Relaxed structures from a DFT study of P substituting for Al at the Σ3 (112)[1-10] symmetric tilt grain boundary in L12 Al3Sc

They can include metastable forms and reference structures, such as a clean host or a free molecule. Learned potentials proposed many of the starting structures, and made any amorphous part.

A periodic cell (Al179PSc60), relaxed in r2SCAN with the first 40 atoms held:
240
Lattice="11.5587 7.0782 0 -11.5587 7.0782 0 0 0 25.6101" pbc="T T T"
Sc 0 2.244 0.125
Sc 0 9.322 0.125
Al -7.167 4.613 0.354
Al -4.392 4.613 0.354
Al 4.392 4.613 0.354
Al 7.167 4.613 0.354
Al -1.486 4.699 0.416
Al 1.485 4.699 0.416
Al -1.486 11.777 0.416
Al 1.485 11.777 0.416
Sc -2.957 2.21 0.86
Sc 2.957 2.21 0.86
Al -5.78 9.195 0.866
Al 5.779 9.195 0.866
Sc -2.957 9.288 0.86
Sc 2.957 9.288 0.86
Al -10.169 7.025 1.826
Al -1.39 7.025 1.826
Al 1.39 7.025 1.826
Al 10.169 7.025 1.826
Al -7.186 6.944 1.862
Al -4.374 6.944 1.862
Al 4.373 6.943 1.862
Al 7.185 6.943 1.862
Al -5.78 4.835 23.697
Sc -2.883 4.805 23.654
Sc 2.883 4.805 23.654
Al 5.779 4.835 23.697
Sc -2.883 11.883 23.654
Sc 2.883 11.883 23.654
Al 0 4.733 23.753
Al 0 11.811 23.753
Al -9.997 7.127 24.718
Al -1.562 7.127 24.718
Al 1.562 7.127 24.718
Al 9.997 7.127 24.718
Al -7.208 7.172 24.718
Al -4.351 7.172 24.718
Al 4.351 7.172 24.718
Al 7.208 7.172 24.718
Al -2.897 4.573 2.748
Al 2.904 4.57 2.746
Al -2.898 11.649 2.744
Al 2.904 11.648 2.744
Sc -5.776 4.562 2.779
Sc 0.004 4.616 2.782
Sc 5.782 4.561 2.779
Sc 0.003 11.692 2.779
Al -1.42 2.219 3.41
Al 1.428 2.22 3.414
Al -1.42 9.295 3.413
Al 1.425 9.297 3.412
Al -7.218 9.277 3.475
Al -4.333 9.278 3.477
Al 4.339 9.277 3.471
Al 7.227 9.279 3.473
Al 0.005 14.06 4.35
Sc -8.669 6.963 4.359
Al -5.774 6.961 4.359
Sc -2.879 6.967 4.368
Al 0.004 6.981 4.356
Sc 2.887 6.963 4.361
Al 5.782 6.958 4.357
Sc 8.678 6.964 4.358
Al -7.217 4.609 5.229
Al -4.326 4.611 5.233
Al -1.44 4.622 5.23
Al 1.45 4.619 5.228
Al 4.34 4.606 5.234
Al 7.231 4.605 5.227
Al -1.438 11.696 5.219
Al 1.453 11.692 5.218
Al -2.876 2.252 5.988
Sc 0.005 2.256 5.978
Al 2.89 2.252 5.99
Sc -5.768 9.312 6.015
Al -2.873 9.325 6.004
Sc 0.003 9.331 5.982
Al 2.887 9.327 5.991
Sc 5.785 9.311 6
Al 4.334 6.945 6.865
Al -10.111 6.963 6.867
Al -7.221 6.951 6.865
Al -4.316 6.956 6.877
Al -1.434 6.97 6.885
Al 1.446 6.963 6.878
Al 7.235 6.95 6.861
Al 10.125 6.967 6.863
Sc -2.888 11.684 7.743
Al 0.007 11.693 7.739
Al -5.771 4.586 7.757
Sc -2.888 4.611 7.775
Al 0.005 4.615 7.76
Sc 2.902 4.601 7.773
Al 5.789 4.584 7.759
Sc 2.905 11.681 7.756
Al -1.429 2.238 8.476
Al 1.439 2.239 8.479
Al -7.22 9.291 8.482
Al -4.302 9.303 8.524
Al -1.431 9.327 8.511
Al 1.438 9.322 8.485
Al 4.339 9.287 8.469
Al 7.238 9.287 8.473
Sc -5.772 6.942 9.344
Sc 5.79 6.935 9.347
Al -8.647 6.945 9.381
Al 2.912 6.945 9.388
Al 8.666 6.938 9.379
Al -2.897 6.973 9.415
Sc 0.004 6.983 9.427
Sc 0.01 14.059 9.397
Al -1.451 11.761 10.286
Al 1.509 11.764 10.348
Al -1.487 4.677 10.379
Al 1.5 4.687 10.384
Al 4.37 4.65 10.509
Al 7.227 4.639 10.475
Al -7.186 4.652 10.474
Al -4.342 4.66 10.506
Sc -2.877 2.251 10.849
Sc 2.88 2.259 10.849
Sc 2.902 9.343 10.842
Al 0.001 2.336 10.948
Al -5.771 9.311 10.899
Al 5.792 9.314 10.891
Sc -2.811 9.374 10.98
Al 0.041 9.409 10.971
Al -10.012 7.003 11.914
Al -7.211 6.972 11.918
Al -4.346 6.982 11.922
Al -1.54 6.987 11.902
Al 1.571 7.022 11.921
Al 4.363 6.979 11.925
Al 7.218 6.961 11.925
Al 10.007 6.989 11.909
Sc 0 4.835 12.939
Sc -0.027 11.808 12.861
Al -1.48 2.355 13.217
Al 1.481 2.365 13.22
Al 1.594 9.426 13.22
Al -7.189 9.529 13.162
Al -4.479 9.523 13.188
P -1.472 9.536 13.241
Al 4.412 9.542 13.158
Al 7.178 9.529 13.159
Sc -2.952 4.876 13.655
Sc 2.959 4.858 13.665
Al -5.779 4.956 13.662
Al 5.785 4.956 13.678
Sc -2.933 11.863 13.685
Sc 2.946 11.926 13.667
Al -10.181 7.11 14.619
Al -1.408 7.145 14.605
Al 1.381 7.117 14.627
Al 10.162 7.096 14.621
Al -7.192 7.204 14.662
Al -4.38 7.208 14.666
Al 4.376 7.211 14.665
Al 7.198 7.195 14.662
Al -2.898 2.505 15.546
Al -2.938 9.573 15.546
Sc -0.05 9.55 15.485
Sc -0.003 2.446 15.581
Al 2.891 2.503 15.551
Sc -5.796 9.591 15.593
Al 2.901 9.584 15.565
Sc 5.789 9.591 15.584
Al -1.421 4.853 16.204
Al 1.417 4.856 16.209
Al 1.408 11.917 16.217
Al -7.224 4.871 16.273
Al -4.333 4.876 16.271
Al 4.329 4.876 16.28
Al 7.212 4.874 16.283
Al -1.45 11.926 16.258
Sc -2.882 7.194 17.142
Al -0.006 7.189 17.132
Al -0.008 0.083 17.154
Sc -8.683 7.181 17.154
Al -5.783 7.191 17.16
Sc 2.879 7.187 17.16
Al 5.777 7.191 17.158
Sc 8.67 7.192 17.163
Al -1.446 2.457 18.024
Al 1.437 2.451 18.029
Al -7.235 9.542 18.037
Al -4.337 9.546 18.034
Al -1.44 9.534 18.012
Al 1.426 9.535 17.999
Al 4.33 9.543 18.029
Al 7.224 9.544 18.032
Sc -5.781 4.839 18.801
Al -2.883 4.826 18.786
Sc -0.003 4.826 18.774
Al 2.875 4.825 18.791
Sc 5.772 4.841 18.808
Al -2.887 11.9 18.793
Sc -0.003 11.896 18.788
Al 2.877 11.899 18.786
Al -10.123 7.189 19.672
Al -7.236 7.2 19.662
Al -4.329 7.205 19.659
Al -1.442 7.195 19.665
Al 1.432 7.194 19.665
Al 4.321 7.204 19.663
Al 7.227 7.203 19.665
Al 10.117 7.191 19.674
Al -0.005 9.537 20.544
Sc -2.896 2.47 20.567
Al -0.003 2.462 20.551
Sc 2.889 2.469 20.568
Sc -2.897 9.547 20.57
Sc 2.888 9.548 20.563
Al -5.784 9.565 20.558
Al 5.776 9.568 20.558
Al -1.434 4.836 21.28
Al 1.428 4.837 21.281
Al -7.231 4.858 21.276
Al -4.329 4.861 21.273
Al 4.325 4.859 21.278
Al 7.225 4.858 21.278
Al -1.435 11.912 21.284
Al 1.43 11.911 21.283
Sc -5.78 7.208 22.139
Sc 5.776 7.208 22.14
Sc -0.002 0.098 22.21
Al -8.658 7.202 22.189
Al -2.904 7.202 22.187
Sc -0.002 7.178 22.206
Al 2.9 7.203 22.188
Al 8.653 7.203 22.189
Al -1.496 2.383 23.178
Al 1.492 2.383 23.179
Al -1.496 9.461 23.178
Al 1.494 9.461 23.179
Al -7.202 9.494 23.286
Al -4.362 9.495 23.291
Al 4.358 9.495 23.287
Al 7.197 9.496 23.286

A periodic cell (Al179PSc60), relaxed in r2SCAN with the first 40 atoms held:
240
Lattice="11.5587 7.0782 0 -11.5587 7.0782 0 0 0 25.6101" pbc="T T T"
Sc 0 2.244 0.125
Sc 0 9.322 0.125
Al -7.167 4.613 0.354
Al -4.392 4.613 0.354
Al 4.392 4.613 0.354
Al 7.167 4.613 0.354
Al -1.486 4.699 0.416
Al 1.485 4.699 0.416
Al -1.486 11.777 0.416
Al 1.485 11.777 0.416
Sc -2.957 2.21 0.86
Sc 2.957 2.21 0.86
Al -5.78 9.195 0.866
Al 5.779 9.195 0.866
Sc -2.957 9.288 0.86
Sc 2.957 9.288 0.86
Al -10.169 7.025 1.826
Al -1.39 7.025 1.826
Al 1.39 7.025 1.826
Al 10.169 7.025 1.826
Al -7.186 6.944 1.862
Al -4.374 6.944 1.862
Al 4.373 6.943 1.862
Al 7.185 6.943 1.862
Al -5.78 4.835 23.697
Sc -2.883 4.805 23.654
Sc 2.883 4.805 23.654
Al 5.779 4.835 23.697
Sc -2.883 11.883 23.654
Sc 2.883 11.883 23.654
Al 0 4.733 23.753
Al 0 11.811 23.753
Al -9.997 7.127 24.718
Al -1.562 7.127 24.718
Al 1.562 7.127 24.718
Al 9.997 7.127 24.718
Al -7.208 7.172 24.718
Al -4.351 7.172 24.718
Al 4.351 7.172 24.718
Al 7.208 7.172 24.718
Al -2.901 4.575 2.747
Al 2.901 4.571 2.745
Al -2.901 11.649 2.744
Al 2.9 11.65 2.746
Sc -5.78 4.565 2.781
Sc -0.001 4.618 2.78
Sc 5.779 4.562 2.778
Sc 0 11.695 2.78
Al -1.423 2.221 3.408
Al 1.423 2.221 3.411
Al -1.423 9.297 3.413
Al 1.421 9.3 3.414
Al -7.222 9.278 3.473
Al -4.337 9.28 3.476
Al 4.333 9.28 3.471
Al 7.222 9.281 3.471
Sc -8.675 6.966 4.361
Al -5.781 6.964 4.361
Sc -2.885 6.97 4.368
Al -0.002 6.986 4.355
Sc 2.881 6.966 4.358
Al 5.777 6.964 4.353
Sc 8.676 6.968 4.356
Al 0 14.062 4.352
Al -7.227 4.615 5.232
Al -4.334 4.617 5.233
Al -1.446 4.625 5.226
Al 1.441 4.622 5.222
Al 4.331 4.609 5.226
Al 7.224 4.612 5.224
Al -1.444 11.699 5.222
Al 1.443 11.699 5.226
Al -2.883 2.257 5.987
Sc -0.001 2.258 5.978
Al 2.882 2.253 5.991
Sc -5.777 9.317 6.011
Al -2.885 9.331 6.003
Sc -0.008 9.337 5.989
Al 2.877 9.336 5.988
Sc 5.777 9.319 5.998
Al 7.229 6.96 6.848
Al -10.12 6.965 6.874
Al -7.23 6.957 6.869
Al -4.329 6.962 6.876
Al -1.446 6.975 6.884
Al 1.432 6.968 6.871
Al 4.321 6.957 6.854
Al 10.121 6.97 6.866
Al 5.779 4.598 7.746
Sc -2.891 11.692 7.738
Al -5.781 4.6 7.757
Sc -2.893 4.618 7.768
Al -0.003 4.617 7.75
Sc 2.888 4.61 7.756
Al -0.003 11.692 7.754
Sc 2.891 11.689 7.768
Al -1.434 2.24 8.479
Al 1.429 2.243 8.483
Al -7.236 9.303 8.481
Al -4.321 9.314 8.517
Al -1.458 9.33 8.53
Al 1.428 9.323 8.487
Al 4.325 9.304 8.468
Al 7.228 9.303 8.469
Sc 5.769 6.964 9.317
Al 8.651 6.948 9.368
Al -8.657 6.953 9.39
Sc -5.78 6.964 9.361
Al -2.907 6.977 9.416
Sc -0.005 6.973 9.409
Al 2.896 6.956 9.374
Sc -0.006 14.048 9.412
Al -4.361 4.632 10.441
Al -1.504 4.688 10.38
Al 1.491 4.687 10.364
Al 7.181 4.674 10.358
Al -1.516 11.752 10.36
Al 1.493 11.763 10.378
Al -7.196 4.662 10.482
Al 4.358 4.668 10.459
Sc -2.888 2.253 10.849
Al -0.006 2.338 10.947
Sc 2.876 2.271 10.855
Sc 2.891 9.345 10.851
Al 5.781 9.32 10.89
Al -5.802 9.365 10.917
Al -0.001 9.418 10.944
Sc -2.942 9.369 10.993
Al -4.369 6.908 11.917
Al 7.19 6.944 11.896
Al -10.007 7.016 11.918
Al -7.213 6.981 11.935
Al -1.566 7.003 11.927
Al 1.552 7.025 11.914
Al 4.34 6.983 11.904
Al 9.98 7.005 11.913
Sc 0.005 4.806 12.921
Sc -0.027 11.88 12.913
P -4.484 9.493 13.144
Al -1.486 2.348 13.22
Al 1.478 2.359 13.225
Al 1.488 9.449 13.225
Al -7.175 9.517 13.156
Al 4.398 9.533 13.162
Al 7.17 9.51 13.162
Al -1.355 9.392 13.251
Al 5.738 5.018 13.629
Sc -3.034 11.798 13.626
Sc -2.958 4.849 13.664
Sc 2.964 4.84 13.655
Al -5.778 4.95 13.68
Sc 2.953 11.929 13.668
Al -10.181 7.108 14.627
Al -1.373 7.096 14.635
Al 1.403 7.117 14.627
Al 10.144 7.08 14.612
Al -4.332 7.219 14.623
Al -7.182 7.198 14.666
Al 4.367 7.21 14.668
Al 7.193 7.185 14.656
Al -2.903 2.49 15.546
Al 2.92 2.498 15.548
Sc -5.71 9.6 15.49
Sc -0.002 2.439 15.583
Sc 0.026 9.522 15.61
Al -2.843 9.57 15.581
Al 2.908 9.576 15.554
Sc 5.782 9.586 15.581
Al -1.423 4.837 16.218
Al 1.428 4.842 16.211
Al -1.415 11.921 16.212
Al 1.429 11.925 16.224
Al -7.22 4.872 16.276
Al -4.332 4.868 16.269
Al 4.345 4.859 16.267
Al 7.238 4.867 16.271
Al -5.772 7.2 17.133
Sc -2.883 7.185 17.145
Al -0.002 0.079 17.152
Sc -8.674 7.182 17.157
Al 0.006 7.156 17.163
Sc 2.887 7.179 17.164
Al 5.783 7.184 17.154
Sc 8.676 7.182 17.161
Al -1.443 2.445 18.025
Al 1.452 2.449 18.021
Al -7.207 9.537 18.003
Al -4.337 9.536 18.023
Al -1.44 9.527 18.033
Al 1.451 9.524 18.041
Al 4.338 9.538 18.035
Al 7.227 9.54 18.03
Sc -5.775 4.842 18.799
Al -2.879 4.819 18.788
Sc 0.005 4.808 18.779
Al 2.888 4.814 18.785
Sc 5.784 4.834 18.796
Al -2.878 11.891 18.786
Sc 0.006 11.892 18.787
Al 2.887 11.9 18.793
Al -10.115 7.186 19.671
Al -7.224 7.204 19.654
Al -4.323 7.203 19.655
Al -1.436 7.186 19.671
Al 1.443 7.18 19.676
Al 4.331 7.199 19.662
Al 7.233 7.198 19.661
Al 10.121 7.184 19.673
Al -5.775 9.561 20.543
Sc -2.892 2.466 20.566
Al 0.004 2.456 20.552
Sc 2.897 2.465 20.563
Sc -2.892 9.545 20.571
Al 0.003 9.535 20.56
Sc 2.896 9.545 20.572
Al 5.782 9.564 20.553
Al -1.431 4.83 21.282
Al 1.434 4.83 21.282
Al -7.225 4.858 21.277
Al -4.327 4.857 21.274
Al 4.333 4.853 21.274
Al 7.23 4.855 21.274
Al -1.43 11.909 21.285
Al 1.436 11.912 21.285
Sc -5.776 7.208 22.135
Sc 5.781 7.206 22.138
Sc 0.002 0.096 22.21
Al -8.652 7.202 22.189
Al -2.902 7.201 22.188
Sc 0.001 7.174 22.211
Al 2.905 7.2 22.189
Al 8.657 7.201 22.188
Al -1.493 2.383 23.177
Al 1.494 2.382 23.177
Al -1.495 9.46 23.181
Al 1.494 9.46 23.18
Al -7.2 9.494 23.288
Al -4.361 9.496 23.283
Al 4.36 9.494 23.286
Al 7.2 9.495 23.285

A periodic cell (Al179PSc60), relaxed in r2SCAN with the first 40 atoms held:
240
Lattice="11.5587 7.0782 0 -11.5587 7.0782 0 0 0 25.6101" pbc="T T T"
Sc 0 2.244 0.125
Sc 0 9.322 0.125
Al -7.167 4.613 0.354
Al -4.392 4.613 0.354
Al 4.392 4.613 0.354
Al 7.167 4.613 0.354
Al -1.486 4.699 0.416
Al 1.485 4.699 0.416
Al -1.486 11.777 0.416
Al 1.485 11.777 0.416
Sc -2.957 2.21 0.86
Sc 2.957 2.21 0.86
Al -5.78 9.195 0.866
Al 5.779 9.195 0.866
Sc -2.957 9.288 0.86
Sc 2.957 9.288 0.86
Al -10.169 7.025 1.826
Al -1.39 7.025 1.826
Al 1.39 7.025 1.826
Al 10.169 7.025 1.826
Al -7.186 6.944 1.862
Al -4.374 6.944 1.862
Al 4.373 6.943 1.862
Al 7.185 6.943 1.862
Al -5.78 4.835 23.697
Sc -2.883 4.805 23.654
Sc 2.883 4.805 23.654
Al 5.779 4.835 23.697
Sc -2.883 11.883 23.654
Sc 2.883 11.883 23.654
Al 0 4.733 23.753
Al 0 11.811 23.753
Al -9.997 7.127 24.718
Al -1.562 7.127 24.718
Al 1.562 7.127 24.718
Al 9.997 7.127 24.718
Al -7.208 7.172 24.718
Al -4.351 7.172 24.718
Al 4.351 7.172 24.718
Al 7.208 7.172 24.718
Al -2.899 4.578 2.745
Al 2.902 4.575 2.743
Al -2.899 11.655 2.743
Al 2.902 11.656 2.744
Sc -5.779 4.568 2.779
Sc 0.001 4.621 2.78
Sc 5.78 4.566 2.777
Sc 0.001 11.699 2.78
Al -1.422 2.226 3.405
Al 1.424 2.226 3.408
Al -1.422 9.303 3.406
Al 1.423 9.305 3.407
Al -7.222 9.284 3.471
Al -4.335 9.285 3.472
Al 4.336 9.285 3.467
Al 7.224 9.286 3.468
Al 0.001 6.991 4.35
Al 0.003 14.069 4.349
Sc -8.673 6.974 4.359
Al -5.779 6.97 4.358
Sc -2.884 6.976 4.359
Sc 2.884 6.974 4.353
Al 5.78 6.972 4.351
Sc 8.677 6.976 4.354
Al -7.223 4.625 5.231
Al -4.332 4.625 5.229
Al -1.443 4.633 5.223
Al 1.446 4.631 5.219
Al 4.336 4.622 5.224
Al 7.227 4.622 5.223
Al -1.442 11.71 5.22
Al 1.447 11.709 5.222
Al -2.879 2.266 5.982
Sc 0.003 2.268 5.975
Al 2.885 2.264 5.989
Sc -5.777 9.328 6.003
Al -2.881 9.343 5.987
Sc -0.001 9.346 5.976
Al 2.883 9.345 5.983
Sc 5.781 9.331 5.993
Al 4.33 6.972 6.849
Al 7.231 6.972 6.849
Al -10.115 6.98 6.87
Al -7.227 6.968 6.867
Al -4.329 6.969 6.867
Al -1.44 6.982 6.87
Al 1.438 6.981 6.862
Al 10.124 6.982 6.862
Al 0.003 4.632 7.745
Sc 2.892 4.628 7.745
Al 5.782 4.611 7.747
Sc -2.889 11.707 7.744
Al 0.001 11.71 7.745
Al -5.777 4.613 7.755
Sc -2.888 4.627 7.764
Sc 2.893 11.704 7.764
Al -1.423 2.261 8.475
Al 1.442 2.261 8.484
Al -7.228 9.323 8.478
Al -4.327 9.324 8.48
Al -1.438 9.34 8.484
Al 1.426 9.341 8.476
Al 4.329 9.318 8.463
Al 7.232 9.319 8.465
Sc 5.78 6.973 9.327
Al -8.655 6.975 9.39
Sc -5.778 6.977 9.355
Al -2.9 6.976 9.391
Sc -0.003 6.996 9.401
Al 2.899 6.979 9.368
Al 8.663 6.98 9.367
Sc 0.006 14.075 9.4
Al 1.495 4.706 10.344
Al -1.489 11.785 10.342
Al -1.483 4.711 10.374
Al 4.351 4.7 10.409
Al 7.213 4.701 10.408
Al 1.488 11.789 10.374
Al -7.201 4.672 10.465
Al -4.353 4.672 10.467
Sc -2.871 2.298 10.84
Sc 2.873 9.377 10.841
Sc 2.9 2.302 10.868
Al 5.78 9.342 10.878
Al -5.778 9.393 10.914
Sc -2.896 9.382 10.867
Al 0.016 2.359 10.952
Al -0.014 9.437 10.95
Al -10.004 7.037 11.917
Al -7.213 6.964 11.922
Al -4.344 6.964 11.92
Al -1.552 7.035 11.918
Al 1.567 7.043 11.899
Al 9.995 7.043 11.898
Al 4.341 7.051 11.884
Al 7.221 7.051 11.882
Sc 0.045 4.831 12.929
Sc -0.04 11.91 12.928
Al 4.39 9.572 13.146
Al 7.172 9.573 13.145
Al -1.475 2.376 13.216
Al 1.505 2.383 13.237
Al -7.156 9.423 13.193
Al -4.4 9.428 13.193
Al -1.499 9.461 13.236
Al 1.478 9.454 13.217
Sc 3.145 4.849 13.641
Sc -3.14 11.929 13.641
Al -5.778 4.947 13.684
Sc -2.94 4.863 13.668
Sc 2.941 11.941 13.669
P 5.783 4.705 14.03
Al -10.188 7.116 14.629
Al -1.367 7.118 14.629
Al 1.419 7.104 14.607
Al 10.145 7.105 14.607
Al 4.394 7.22 14.632
Al 7.165 7.219 14.631
Al -7.184 7.163 14.688
Al -4.372 7.163 14.688
Al -2.902 2.486 15.54
Al 2.903 9.563 15.542
Sc -0.002 2.44 15.588
Al 2.898 2.482 15.569
Sc -5.779 9.547 15.618
Sc 0.005 9.518 15.589
Al -2.897 9.559 15.566
Sc 5.78 9.577 15.577
Al -1.41 4.838 16.211
Al 1.436 4.837 16.186
Al -1.435 11.915 16.184
Al 1.412 11.918 16.211
Al -7.23 4.848 16.285
Al 4.329 4.833 16.342
Al 7.229 4.835 16.34
Al -4.327 4.85 16.284
Sc 2.894 7.165 17.148
Sc 8.664 7.166 17.145
Al -0.01 0.075 17.15
Sc -8.682 7.164 17.171
Al -5.778 7.172 17.176
Sc -2.876 7.165 17.169
Al 0.01 7.154 17.153
Al 5.78 7.176 17.15
Al -1.449 2.439 18.022
Al 1.445 2.44 18.028
Al -1.445 9.519 18.028
Al 1.447 9.515 18.024
Al 4.333 9.527 18.028
Al 7.225 9.527 18.029
Al -7.229 9.521 18.053
Al -4.33 9.521 18.054
Sc -5.78 4.826 18.808
Al -2.88 4.808 18.797
Sc 0 4.804 18.775
Al 2.877 4.813 18.805
Sc 5.78 4.825 18.819
Al -2.877 11.889 18.805
Sc 0 11.883 18.775
Al 2.879 11.889 18.796
Al -10.124 7.177 19.677
Al -7.235 7.188 19.675
Al -4.323 7.188 19.674
Al -1.435 7.177 19.676
Al 1.442 7.176 19.669
Al 4.327 7.191 19.661
Al 7.232 7.192 19.66
Al 10.117 7.178 19.668
Sc -2.895 2.46 20.564
Al -0.003 2.45 20.553
Sc 2.89 2.46 20.574
Sc -2.891 9.538 20.574
Al 0.003 9.529 20.554
Sc 2.894 9.538 20.565
Al -5.78 9.555 20.569
Al 5.779 9.555 20.553
Al -7.229 4.849 21.281
Al -4.329 4.849 21.279
Al -1.432 4.826 21.284
Al 1.429 4.827 21.285
Al 4.328 4.851 21.282
Al 7.231 4.851 21.282
Al -1.43 11.905 21.285
Al 1.431 11.905 21.284
Sc -5.779 7.201 22.146
Sc 5.78 7.202 22.136
Sc -0.002 0.093 22.211
Al -8.657 7.197 22.192
Al -2.902 7.198 22.191
Sc 0.001 7.171 22.211
Al 2.903 7.199 22.189
Al 8.656 7.199 22.187
Al -1.494 2.382 23.175
Al 1.493 2.381 23.182
Al -1.494 9.459 23.181
Al 1.492 9.46 23.175
Al -7.2 9.493 23.292
Al -4.36 9.494 23.29
Al 4.358 9.492 23.285
Al 7.199 9.493 23.284
